Relaxed structures from a DFT study of the etch step *AlF3 + *O + HF(g) + HF(g) → *AlF3-F + *O-H + HF(g) (HF splitting its H-F bond over AlF3 and O, with a second HF as the proton's relay) on fluorinated α-Al2O3(1-102), with 8.2 terminal F and 8.2 bridging F per nm²

They can include metastable forms and reference structures, such as a clean host or a free molecule. Learned potentials proposed many of the starting structures, and made any amorphous part.

A slab (Al60F40O70), relaxed in r2SCAN+rVV10 with the first 60 atoms held:
170
Lattice="10.7983 0 0 0.6738 11.2722 0 0 0 27.5" pbc="T T F"
F 8.85 0.266 6
F 0.411 1.904 6.001
F 4.666 2.52 6.001
F 7.025 4.159 6.001
F 0.482 4.775 6.001
F 2.84 6.413 6.001
F 7.095 7.029 6
F 9.453 8.667 6.001
F 2.911 9.284 6.001
F 5.269 10.922 6.001
F 1.98 0.335 7.452
F 6.678 0.714 7.452
F 8.594 2.59 7.452
F 2.493 2.968 7.452
F 4.409 4.844 7.452
F 9.107 5.222 7.452
F 11.023 7.099 7.452
F 4.922 7.477 7.452
F 6.838 9.353 7.452
F 0.738 9.731 7.452
Al 8.525 0.551 7.565
Al 0.829 1.789 7.566
Al 4.34 2.805 7.566
Al 7.442 4.043 7.566
Al 10.954 5.06 7.566
Al 3.258 6.297 7.566
Al 6.769 7.314 7.565
Al 9.871 8.552 7.565
Al 2.585 9.569 7.565
Al 5.686 10.806 7.566
O 10.213 0.896 8.395
O 4.372 1.134 8.395
O 6.029 3.15 8.395
O 10.986 3.389 8.395
O 1.844 5.405 8.395
O 6.802 5.643 8.395
O 8.458 7.659 8.395
O 2.617 7.898 8.395
O 4.273 9.914 8.395
O 9.231 10.152 8.395
Al 2.865 0.33 9.176
Al 6.187 1.45 9.176
Al 9.479 2.585 9.176
Al 2.002 3.704 9.176
Al 5.295 4.839 9.176
Al 8.616 5.959 9.176
Al 1.11 7.094 9.176
Al 4.431 8.213 9.176
Al 7.724 9.348 9.176
Al 11.045 10.468 9.176
O 8.004 1.367 9.489
O 1.796 1.802 9.488
O 3.819 3.622 9.489
O 8.411 4.057 9.489
O 10.433 5.876 9.489
O 4.226 6.311 9.489
O 6.248 8.13 9.489
O 10.84 8.565 9.489
O 2.063 10.385 9.489
O 6.655 10.82 9.489
O 5.492 1.727 10.851
O 10.092 2.157 10.85
O 1.308 3.981 10.85
O 5.908 4.412 10.85
O 7.922 6.236 10.85
O 1.723 6.666 10.85
O 3.737 8.49 10.85
O 8.337 8.921 10.85
O 10.351 10.745 10.85
O 4.152 11.175 10.85
Al 8.59 0.929 11.191
Al 1.109 2.051 11.191
Al 4.405 3.184 11.191
Al 7.723 4.305 11.191
Al 11.019 5.438 11.191
Al 3.538 6.56 11.191
Al 6.834 7.693 11.191
Al 10.152 8.814 11.191
Al 2.65 9.947 11.191
Al 5.967 11.069 11.191
O 7.099 0.093 11.912
O 1.231 0.346 11.912
O 2.914 2.348 11.911
O 7.844 2.601 11.912
O 9.528 4.602 11.911
O 3.66 4.855 11.912
O 5.344 6.856 11.911
O 10.274 7.109 11.912
O 1.159 9.111 11.911
O 6.089 9.364 11.912
Al 3.037 0.643 12.632
Al 6.353 1.766 12.633
Al 9.651 2.897 12.632
Al 2.168 4.02 12.632
Al 5.466 5.152 12.633
Al 8.782 6.274 12.633
Al 1.282 7.406 12.633
Al 4.598 8.529 12.633
Al 7.896 9.661 12.633
Al 11.211 10.783 12.633
O 4.852 0.537 12.975
O 9.451 0.968 12.975
O 0.667 2.791 12.975
O 5.266 3.222 12.975
O 7.281 5.046 12.975
O 1.082 5.476 12.975
O 3.096 7.3 12.975
O 7.695 7.731 12.975
O 9.71 9.554 12.975
O 3.511 9.985 12.975
O 2.349 0.893 14.333
O 6.941 1.329 14.334
O 8.963 3.148 14.333
O 2.756 3.583 14.333
O 4.778 5.402 14.333
O 9.37 5.837 14.333
O 0.594 7.657 14.333
O 5.185 8.092 14.333
O 7.208 9.911 14.334
O 1.001 10.346 14.333
Al 5.466 0.109 14.65
Al 8.756 1.246 14.65
Al 1.281 2.363 14.65
Al 7.895 4.618 14.65
Al 0.386 5.754 14.65
Al 3.711 6.872 14.649
Al 7 8.009 14.65
Al 10.325 9.127 14.65
Al 2.816 10.264 14.65
Al 4.571 3.5 14.65
O 10.572 1.561 15.433
O 4.731 1.8 15.433
O 6.387 3.816 15.433
O 0.546 4.054 15.433
O 2.203 6.07 15.433
O 7.16 6.308 15.433
O 8.816 8.325 15.433
O 2.976 8.563 15.433
O 4.632 10.579 15.433
O 9.59 10.818 15.433
Al 3.319 0.907 16.261
Al 6.418 2.146 16.261
Al 9.934 3.161 16.263
Al 2.233 4.401 16.261
Al 5.749 5.416 16.262
Al 8.847 6.655 16.261
Al 1.565 7.67 16.261
Al 4.662 8.91 16.262
Al 8.178 9.924 16.261
Al 11.276 11.164 16.262
F 6.352 0.105 16.372
F 8.266 1.984 16.372
F 2.167 2.36 16.371
F 4.08 4.237 16.371
F 8.782 4.613 16.372
F 10.694 6.492 16.371
F 4.597 6.869 16.371
F 6.509 8.746 16.372
F 11.21 9.123 16.371
F 2.324 11.001 16.371
F 10.278 0.172 17.828
F 3.729 0.792 17.828
F 6.095 2.426 17.827
F 10.349 3.043 17.827
F 1.909 4.681 17.827
F 6.159 5.3 17.828
F 8.524 6.934 17.827
F 1.977 7.554 17.827
F 4.338 9.191 17.828
F 8.591 9.807 17.827

A slab (Al60F41HO70), relaxed in r2SCAN+rVV10 with the first 60 atoms held:
172
Lattice="10.7983 0 0 0.6738 11.2722 0 0 0 27.5" pbc="T T F"
F 8.85 0.266 6
F 0.411 1.904 6.001
F 4.666 2.52 6.001
F 7.025 4.159 6.001
F 0.482 4.775 6.001
F 2.84 6.413 6.001
F 7.095 7.029 6
F 9.453 8.667 6.001
F 2.911 9.284 6.001
F 5.269 10.922 6.001
F 1.98 0.335 7.452
F 6.678 0.714 7.452
F 8.594 2.59 7.452
F 2.493 2.968 7.452
F 4.409 4.844 7.452
F 9.107 5.222 7.452
F 11.023 7.099 7.452
F 4.922 7.477 7.452
F 6.838 9.353 7.452
F 0.738 9.731 7.452
Al 8.525 0.551 7.565
Al 0.829 1.789 7.566
Al 4.34 2.805 7.566
Al 7.442 4.043 7.566
Al 10.954 5.06 7.566
Al 3.258 6.297 7.566
Al 6.769 7.314 7.565
Al 9.871 8.552 7.565
Al 2.585 9.569 7.565
Al 5.686 10.806 7.566
O 10.213 0.896 8.395
O 4.372 1.134 8.395
O 6.029 3.15 8.395
O 10.986 3.389 8.395
O 1.844 5.405 8.395
O 6.802 5.643 8.395
O 8.458 7.659 8.395
O 2.617 7.898 8.395
O 4.273 9.914 8.395
O 9.231 10.152 8.395
Al 2.865 0.33 9.176
Al 6.187 1.45 9.176
Al 9.479 2.585 9.176
Al 2.002 3.704 9.176
Al 5.295 4.839 9.176
Al 8.616 5.959 9.176
Al 1.11 7.094 9.176
Al 4.431 8.213 9.176
Al 7.724 9.348 9.176
Al 11.045 10.468 9.176
O 8.004 1.367 9.489
O 1.796 1.802 9.488
O 3.819 3.622 9.489
O 8.411 4.057 9.489
O 10.433 5.876 9.489
O 4.226 6.311 9.489
O 6.248 8.13 9.489
O 10.84 8.565 9.489
O 2.063 10.385 9.489
O 6.655 10.82 9.489
O 5.477 1.734 10.843
O 10.114 2.161 10.849
O 8.335 8.908 10.844
O 10.353 10.741 10.845
O 1.316 3.977 10.868
O 5.903 4.418 10.855
O 7.919 6.232 10.851
O 1.724 6.664 10.857
O 3.734 8.493 10.854
O 4.142 11.175 10.851
Al 8.587 0.922 11.183
Al 1.127 2.054 11.199
Al 4.403 3.191 11.198
Al 7.721 4.296 11.185
Al 11.025 5.431 11.192
Al 3.545 6.558 11.196
Al 6.834 7.693 11.19
Al 10.142 8.815 11.186
Al 2.652 9.962 11.193
Al 5.952 11.07 11.195
O 7.094 0.071 11.847
O 7.842 2.586 11.846
O 1.23 0.35 11.911
O 2.917 2.357 11.945
O 9.536 4.609 11.907
O 3.663 4.859 11.94
O 5.341 6.857 11.925
O 10.278 7.11 11.928
O 1.158 9.118 11.92
O 6.083 9.357 11.904
Al 6.358 1.748 12.591
Al 9.661 2.885 12.599
Al 5.476 5.146 12.647
Al 8.77 6.268 12.628
Al 1.283 7.415 12.622
Al 4.595 8.55 12.626
Al 7.876 9.682 12.625
Al 11.209 10.788 12.622
Al 3.038 0.649 12.671
Al 2.185 4.008 12.689
O 4.842 0.525 12.968
O 9.475 0.958 12.97
O 0.674 2.809 13.037
O 5.298 3.234 12.989
O 7.293 5.046 12.986
O 1.091 5.484 13.003
O 3.092 7.317 12.976
O 7.695 7.73 12.969
O 9.698 9.554 12.958
O 3.5 9.99 12.992
O 6.963 1.259 14.184
O 8.924 3.105 14.206
O 2.243 0.879 14.34
O 7.195 9.902 14.325
O 2.806 3.626 14.405
O 4.817 5.441 14.365
O 9.373 5.834 14.361
O 0.592 7.679 14.354
O 5.165 8.115 14.35
O 0.979 10.334 14.355
Al 8.681 1.324 14.612
Al 7.985 4.528 14.621
Al 0.386 5.807 14.646
Al 3.716 6.927 14.633
Al 6.989 8.051 14.625
Al 10.266 9.114 14.613
Al 5.535 0.252 14.727
Al 1.192 2.334 14.741
Al 4.697 3.364 14.703
Al 2.834 10.294 14.676
O 4.626 1.745 15.359
O 2.244 6.129 15.422
O 7.149 6.39 15.421
O 8.819 8.325 15.436
O 9.564 10.819 15.409
O 6.467 3.856 15.495
O 0.632 4.13 15.47
O 2.979 8.581 15.468
O 4.576 10.6 15.488
O 10.504 1.548 15.606
Al 5.732 5.492 16.049
Al 2.411 4.437 16.128
Al 11.258 11.057 16.101
Al 8.827 6.636 16.209
Al 8.13 9.94 16.226
Al 3.394 0.944 16.321
H 10.963 3.999 16.341
Al 1.57 7.694 16.257
Al 4.674 8.964 16.281
F 8.166 1.916 16.369
F 2.161 2.344 16.39
F 4.211 4.259 16.396
F 8.647 4.6 16.398
F 10.694 6.486 16.378
F 4.637 6.856 16.444
F 6.507 8.74 16.393
F 11.181 9.166 16.422
F 2.207 10.957 16.447
F 6.968 11.252 16.376
Al 7.015 3.36 17.254
Al 9.671 2.1 17.358
F 10.781 3.269 17.71
F 2.089 4.711 17.713
F 6.361 4.994 17.655
F 10.076 0.45 17.753
F 5.855 2.367 17.835
F 8.5 6.86 17.802
F 1.896 7.588 17.85
F 8.702 9.843 17.768
F 3.523 0.752 17.935
F 4.365 9.117 17.875
F 8.398 2.95 18.345
